Relaxed structures: Pd2NiTe6

Films of Pd2NiTe6 with (10-10) faces were cut to different thicknesses. Each has the bulk's composition, and bare surfaces. Indices refer to the conventional cell of the ordered crystal (P-31m). On the hexagonal axes of the simpler crystal in which Ni and Pd aren't told apart, (10-10) is of the type {11-20}. The in-plane lattice was held at the bulk's, and all atoms relaxed.

Pd2NiTe6 (P-31m), relaxed in r2SCAN+rVV10:
{"group": "P-31m", "cell": {"a": 6.909, "c": 5.217}, "sites": [["Ni", "1a", 0, 0, 0], ["Pd", "2c", "1/3", "2/3", 0], ["Te", "6k", 0, 0.3203, 0.2576]]}

The (10-10) surface of Pd2NiTe6 (P-31m), 6.0 Å film, relaxed in r2SCAN:
9
Lattice="6.9366 0 0 0 5.3113 0 0 0 16.9742" pbc="T T F"
Te 2.28 1.255 6.614
Te 4.657 4.056 6.614
Pd 0 0 6.795
Ni 3.468 0 8.487
Te 5.561 1.561 8.487
Te 1.375 3.75 8.487
Pd 0 0 10.179
Te 2.28 1.255 10.36
Te 4.657 4.056 10.36

The (10-10) surface of Pd2NiTe6 (P-31m), 6.0 Å film, relaxed in PBEsol:
9
Lattice="6.8835 0 0 0 5.1145 0 0 0 16.9742" pbc="T T F"
Te 2.29 1.228 6.617
Te 4.593 3.887 6.617
Pd 0 0 6.754
Ni 3.442 0 8.487
Te 5.568 1.535 8.487
Te 1.316 3.58 8.487
Pd 0 0 10.221
Te 2.29 1.228 10.357
Te 4.593 3.887 10.357

The (10-10) surface of Pd2NiTe6 (P-31m), 6.0 Å film, relaxed in r2SCAN+rVV10:
9
Lattice="6.9078 0 0 0 5.2212 0 0 0 16.9742" pbc="T T F"
Te 2.286 1.242 6.605
Te 4.621 3.979 6.605
Pd 0 0 6.776
Ni 3.454 0 8.487
Te 5.572 1.564 8.487
Te 1.336 3.657 8.487
Pd 0 0 10.198
Te 2.286 1.242 10.369
Te 4.621 3.979 10.369

The (10-10) surface of Pd2NiTe6 (P-31m), 11.9 Å film, relaxed in r2SCAN:
18
Lattice="6.9366 0 0 0 5.3113 0 0 0 22.9356" pbc="T T F"
Te 2.389 1.061 6.49
Te 4.547 4.251 6.49
Pd 0 0 6.728
Ni 3.468 0 8.55
Te 5.659 1.447 8.515
Te 1.278 3.864 8.515
Pd 0 0 10.436
Te 2.347 1.346 10.393
Te 4.59 3.965 10.393
Pd 3.468 0 12.499
Te 5.815 1.346 12.542
Te 1.121 3.965 12.542
Ni 0 0 14.386
Te 2.19 1.447 14.42
Te 4.746 3.864 14.42
Pd 3.468 0 16.208
Te 5.858 1.061 16.446
Te 1.079 4.251 16.446

The (10-10) surface of Pd2NiTe6 (P-31m), 11.9 Å film, relaxed in PBEsol:
18
Lattice="6.8835 0 0 0 5.1145 0 0 0 22.9356" pbc="T T F"
Te 2.338 1.137 6.593
Te 4.545 3.978 6.593
Pd 0 0 6.741
Te 5.592 1.433 8.509
Te 1.291 3.682 8.509
Ni 3.442 0 8.572
Pd 0 0 10.429
Te 2.316 1.326 10.414
Te 4.567 3.789 10.414
Pd 3.442 0 12.507
Te 5.758 1.326 12.522
Te 1.126 3.789 12.522
Ni 0 0 14.363
Te 2.151 1.433 14.426
Te 4.733 3.682 14.426
Pd 3.442 0 16.194
Te 5.78 1.137 16.343
Te 1.104 3.978 16.343

The (10-10) surface of Pd2NiTe6 (P-31m), 11.9 Å film, relaxed in r2SCAN+rVV10:
18
Lattice="6.9078 0 0 0 5.2212 0 0 0 22.9356" pbc="T T F"
Te 2.363 1.102 6.532
Te 4.544 4.12 6.532
Pd 0 0 6.734
Te 5.625 1.448 8.509
Te 1.282 3.773 8.509
Ni 3.454 0 8.559
Pd 0 0 10.432
Te 2.33 1.343 10.403
Te 4.578 3.878 10.403
Pd 3.454 0 12.504
Te 5.784 1.343 12.532
Te 1.124 3.878 12.532
Ni 0 0 14.376
Te 2.172 1.448 14.427
Te 4.736 3.773 14.427
Pd 3.454 0 16.202
Te 5.817 1.102 16.404
Te 1.091 4.12 16.404

The (10-10) surface of Pd2NiTe6 (P-31m), 17.9 Å film, relaxed in r2SCAN:
27
Lattice="6.9366 0 0 0 5.3113 0 0 0 28.897" pbc="T T F"
Te 2.382 1.068 6.459
Te 4.555 4.243 6.459
Pd 0 0 6.709
Ni 3.468 0 8.517
Te 5.637 1.431 8.494
Te 1.3 3.88 8.494
Pd 0 0 10.426
Te 2.342 1.356 10.362
Te 4.595 3.955 10.362
Pd 3.468 0 12.452
Te 5.841 1.337 12.52
Te 1.096 3.974 12.52
Ni 0 0 14.448
Te 2.243 1.344 14.448
Te 4.694 3.967 14.448
Pd 3.468 0 16.445
Te 5.841 1.337 16.377
Te 1.096 3.974 16.377
Pd 0 0 18.471
Te 2.342 1.356 18.535
Te 4.595 3.955 18.535
Ni 3.468 0 20.38
Te 5.637 1.431 20.403
Te 1.3 3.88 20.403
Pd 0 0 22.188
Te 2.382 1.068 22.438
Te 4.555 4.243 22.438

The (10-10) surface of Pd2NiTe6 (P-31m), 17.9 Å film, relaxed in PBEsol:
27
Lattice="6.8835 0 0 0 5.1145 0 0 0 28.897" pbc="T T F"
Te 2.347 1.128 6.569
Te 4.536 3.986 6.569
Pd 0 0 6.735
Te 5.597 1.419 8.512
Te 1.287 3.695 8.512
Ni 3.442 0 8.553
Pd 0 0 10.446
Te 2.323 1.328 10.4
Te 4.561 3.786 10.4
Pd 3.442 0 12.47
Te 5.797 1.33 12.532
Te 1.086 3.784 12.532
Ni 0 0 14.448
Te 2.222 1.338 14.448
Te 4.662 3.777 14.448
Pd 3.442 0 16.427
Te 5.797 1.33 16.365
Te 1.086 3.784 16.365
Pd 0 0 18.451
Te 2.323 1.328 18.497
Te 4.561 3.786 18.497
Ni 3.442 0 20.344
Te 5.597 1.419 20.385
Te 1.287 3.695 20.385
Pd 0 0 22.162
Te 2.347 1.128 22.328
Te 4.536 3.986 22.328

The (10-10) surface of Pd2NiTe6 (P-31m), 17.9 Å film, relaxed in r2SCAN+rVV10:
27
Lattice="6.9078 0 0 0 5.2212 0 0 0 28.897" pbc="T T F"
Te 2.366 1.096 6.5
Te 4.541 4.125 6.5
Pd 0 0 6.721
Ni 3.454 0 8.534
Te 5.616 1.431 8.504
Te 1.291 3.79 8.504
Pd 0 0 10.437
Te 2.331 1.351 10.382
Te 4.576 3.87 10.382
Pd 3.454 0 12.461
Te 5.815 1.342 12.525
Te 1.092 3.879 12.525
Ni 0 0 14.448
Te 2.233 1.348 14.448
Te 4.675 3.873 14.448
Pd 3.454 0 16.436
Te 5.815 1.342 16.372
Te 1.092 3.879 16.372
Pd 0 0 18.459
Te 2.331 1.351 18.515
Te 4.576 3.87 18.515
Ni 3.454 0 20.363
Te 5.616 1.431 20.393
Te 1.291 3.79 20.393
Pd 0 0 22.176
Te 2.366 1.096 22.397
Te 4.541 4.125 22.397
